Relaxed surfaces of AsP3Ac4 (Pm-3m)

Miller indices refer to the conventional cell with roughly a = 6.4 Å. A slab's termination, or an adsorbate's site, needn't be the most stable one. Unless it was free, the lattice is the bulk crystal's, which may come from another functional.

A (100) slab (8 Ac, 2 As and 6 P atoms), relaxed in r2SCAN with the first 8 atoms held:
16
Lattice="6.3457 0 0 0 6.3457 0 0 0 25.3185" pbc="T T F"
As 0 0 11.073
Ac 3.173 0 11.073
Ac 0 3.173 11.073
P 3.173 3.173 11.073
Ac 0 0 14.246
P 3.173 0 14.246
P 0 3.173 14.246
Ac 3.173 3.173 14.246
Ac 0 0 7.948
P 3.173 0 7.984
P 0 3.173 7.984
Ac 3.173 3.173 8.025
Ac 3.173 0 17.315
Ac 0 3.173 17.315
P 3.173 3.173 17.302
As 0 0 17.425

A (110) slab (12 Ac, 3 As and 9 P atoms), relaxed in r2SCAN:
24
Lattice="6.3457 0 0 0 8.9741 0 0 0 29.2612" pbc="T T F"
Ac 0 2.156 8.131
P 3.173 2.194 8.127
As 0 4.444 10.105
P 0 0.12 10.235
Ac 3.173 0.115 10.246
Ac 3.173 4.358 10.182
Ac 0 6.737 12.284
P 3.173 6.721 12.336
Ac 0 2.278 12.447
P 3.173 2.259 12.425
Ac 3.173 4.541 14.631
P 0 4.557 14.631
As 0 8.941 14.631
Ac 3.173 8.938 14.631
Ac 0 2.278 16.814
P 3.173 2.259 16.836
P 3.173 6.721 16.925
Ac 0 6.737 16.977
P 0 0.12 19.026
Ac 3.173 0.115 19.015
Ac 3.173 4.358 19.079
As 0 4.444 19.156
Ac 0 2.156 21.13
P 3.173 2.194 21.134

A (310) slab (24 Ac, 6 As and 18 P atoms), relaxed in r2SCAN with the first 16 atoms held:
48
Lattice="6.3457 0 0 0 20.0668 0 0 0 26.8367" pbc="T T F"
As 0 8.027 11.913
Ac 3.173 8.027 11.913
P 0 18.06 11.913
Ac 3.173 18.06 11.913
Ac 0 5.017 12.917
P 3.173 5.017 12.917
Ac 0 15.05 12.917
P 3.173 15.05 12.917
As 0 2.007 13.92
Ac 3.173 2.007 13.92
P 0 12.04 13.92
Ac 3.173 12.04 13.92
Ac 0 9.03 14.923
P 3.173 9.03 14.923
Ac 0 19.063 14.923
P 3.173 19.063 14.923
As 0 19.912 7.87
Ac 3.173 9.748 8.02
P 0 9.76 8.002
Ac 3.173 19.819 7.99
Ac 0 6.945 8.956
P 3.173 6.97 8.979
P 3.173 17.047 8.987
Ac 0 17.061 9.002
As 0 14.099 9.955
Ac 3.173 14.138 10.04
P 0 4.071 10.056
Ac 3.173 4.087 10.057
Ac 0 1.042 10.741
P 3.173 0.999 10.744
Ac 0 11.045 10.732
P 3.173 11.031 10.738
P 0 6.022 16.088
Ac 3.173 5.995 16.071
Ac 3.173 16.025 16.118
As 0 16.061 16.104
Ac 0 2.956 16.842
P 3.173 2.958 16.79
Ac 0 12.951 16.792
P 3.173 12.972 16.785
Ac 3.173 0.051 17.801
Ac 3.173 10.049 17.834
P 0 0.06 17.863
As 0 10.072 17.964
Ac 0 7.208 18.844
P 3.173 7.225 18.826
P 3.173 17.327 18.856
Ac 0 17.388 18.887

A (210) slab (16 Ac, 4 As and 12 P atoms), relaxed in r2SCAN with the first 16 atoms held:
32
Lattice="6.3457 0 0 0 14.1893 0 0 0 25.7325" pbc="T T F"
Ac 0 5.676 10.738
P 3.173 5.676 10.738
P 0 12.77 10.738
Ac 3.173 12.77 10.738
As 0 2.838 12.157
Ac 3.173 2.838 12.157
Ac 0 9.933 12.157
P 3.173 9.933 12.157
Ac 0 0 13.576
P 3.173 0 13.576
P 0 7.095 13.576
Ac 3.173 7.095 13.576
Ac 0 4.257 14.995
P 3.173 4.257 14.995
As 0 11.351 14.995
Ac 3.173 11.351 14.995
P 0 4.128 8.114
Ac 3.173 4.104 8.139
Ac 0 11.263 8.102
P 3.173 11.261 8.105
As 0 8.56 9.331
Ac 0 1.478 9.385
P 3.173 1.493 9.416
Ac 3.173 8.613 9.427
Ac 3.173 1.345 16.279
P 0 1.352 16.306
Ac 0 8.418 16.301
P 3.173 8.426 16.31
Ac 3.173 5.827 17.626
P 3.173 12.904 17.625
Ac 0 12.983 17.653
As 0 5.744 17.751
